Relaxed structures: R-3m Sb2Te3(0001) on P63/mmc MoTe2(0001)

3 cells of Sb2Te3(0001) on 4 of MoTe2(0001), with [1-100] along [11-20]; the film is strained by −4.4% and −4.4% in the plane and +4.6% along its normal. The learned potential PET-MAD placed the film on the substrate, for up to three pairs of terminations. DFT then relaxed up to 6 Å on each side of the interface, with the rest of the substrate held and the rest of the film rigid, and the same atoms of each slab alone.

The interface (16 Mo, 18 Sb and 59 Te atoms), relaxed in r2SCAN+rVV10:
93
Lattice="7.0916 0 0 -3.5458 6.1415 0 0 0 71.68" pbc="T T F"
Te 1.768 1.024 6.928
Te 5.314 1.024 6.928
Te -0.005 4.094 6.928
Te 3.541 4.094 6.928
Mo -0.007 2.048 8.717
Mo 3.539 2.048 8.717
Mo -1.78 5.119 8.717
Mo 1.766 5.119 8.717
Te 1.767 1.024 10.511
Te 5.313 1.024 10.511
Te -0.006 4.094 10.511
Te 3.54 4.094 10.511
Te 0 2.047 13.989
Te 3.546 2.047 13.989
Te -1.773 5.118 13.989
Te 1.773 5.118 13.989
Mo 1.773 1.024 15.784
Mo 5.319 1.024 15.784
Mo 0 4.094 15.784
Mo 3.546 4.094 15.784
Te 0 2.047 17.58
Te 3.546 2.047 17.58
Te -1.773 5.118 17.58
Te 1.773 5.118 17.58
Te 1.773 1.024 21.109
Te 5.319 1.024 21.109
Te 0 4.094 21.109
Te 3.546 4.094 21.109
Mo 0 2.047 22.904
Mo 3.546 2.047 22.904
Mo -1.773 5.118 22.904
Mo 1.773 5.118 22.904
Te 1.773 1.024 24.699
Te 5.319 1.024 24.699
Te 0 4.094 24.699
Te 3.546 4.094 24.699
Te 0.006 2.044 28.174
Te 3.556 2.043 28.172
Te -1.76 5.122 28.174
Te 1.787 5.108 28.176
Mo 1.781 1.03 29.971
Mo 5.324 1.017 29.969
Mo 0.007 4.09 29.967
Mo 3.568 4.087 29.968
Te 1.794 5.099 31.744
Te -0.004 2.044 31.759
Te 3.56 2.042 31.768
Te -1.755 5.131 31.757
Te 1.401 1.826 35.378
Te -2.174 3.853 35.379
Te 1.368 5.949 35.391
Sb 3.746 1.832 37.172
Sb 0.201 3.875 37.151
Sb -3.34 5.924 37.15
Te -0.979 1.825 39.21
Te 2.558 3.884 39.214
Te -0.984 5.915 39.212
Sb 1.385 1.826 41.269
Sb -2.161 3.873 41.269
Sb 1.385 5.92 41.269
Te 3.743 1.829 43.048
Te 0.197 3.876 43.048
Te -3.349 5.923 43.048
Te -0.984 1.829 46.217
Te 2.562 3.876 46.217
Te -0.984 5.923 46.217
Sb 1.382 1.827 47.993
Sb -2.164 3.875 47.993
Sb 1.382 5.922 47.993
Te 3.743 1.827 50.061
Te 0.197 3.874 50.061
Te -3.349 5.921 50.061
Sb -0.979 1.826 52.128
Sb 2.567 3.873 52.128
Sb -0.979 5.92 52.128
Te 1.379 1.829 53.906
Te -2.167 3.876 53.906
Te 1.379 5.923 53.906
Te 3.744 1.829 57.075
Te 0.198 3.876 57.075
Te -3.348 5.923 57.075
Sb -0.982 1.827 58.852
Sb 2.564 3.875 58.852
Sb -0.982 5.922 58.852
Te 1.379 1.827 60.911
Te -2.167 3.874 60.911
Te 1.379 5.921 60.911
Sb 3.749 1.825 62.978
Sb 0.204 3.872 62.978
Sb -3.342 5.919 62.978
Te -0.985 1.825 64.752
Te 2.561 3.872 64.752
Te -0.985 5.919 64.752

The strained slab of R-3m Sb2Te3(0001) alone (18 Sb and 27 Te atoms), relaxed in r2SCAN+rVV10:
45
Lattice="7.0916 0 0 -3.5458 6.1415 0 0 0 43.2" pbc="T T F"
Te 1.38 1.825 6.911
Te -2.166 3.874 6.91
Te 1.38 5.921 6.909
Sb 3.75 1.832 8.685
Sb 0.202 3.878 8.684
Sb -3.344 5.925 8.685
Te -0.981 1.827 10.749
Te 2.561 3.876 10.749
Te -0.983 5.923 10.748
Sb 1.385 1.826 12.808
Sb -2.161 3.873 12.808
Sb 1.385 5.92 12.808
Te 3.743 1.829 14.586
Te 0.197 3.876 14.586
Te -3.349 5.923 14.586
Te -0.984 1.829 17.755
Te 2.562 3.876 17.755
Te -0.984 5.923 17.755
Sb 1.382 1.827 19.532
Sb -2.164 3.875 19.532
Sb 1.382 5.922 19.532
Te 3.743 1.827 21.6
Te 0.197 3.874 21.6
Te -3.349 5.921 21.6
Sb -0.979 1.826 23.666
Sb 2.567 3.873 23.666
Sb -0.979 5.92 23.666
Te 1.379 1.829 25.445
Te -2.167 3.876 25.445
Te 1.379 5.923 25.445
Te 3.744 1.829 28.613
Te 0.198 3.876 28.613
Te -3.348 5.923 28.613
Sb -0.982 1.827 30.39
Sb 2.564 3.875 30.39
Sb -0.982 5.922 30.39
Te 1.379 1.827 32.45
Te -2.167 3.874 32.45
Te 1.379 5.921 32.45
Sb 3.749 1.825 34.516
Sb 0.204 3.872 34.516
Sb -3.342 5.919 34.516
Te -0.985 1.825 36.291
Te 2.561 3.872 36.291
Te -0.985 5.919 36.291
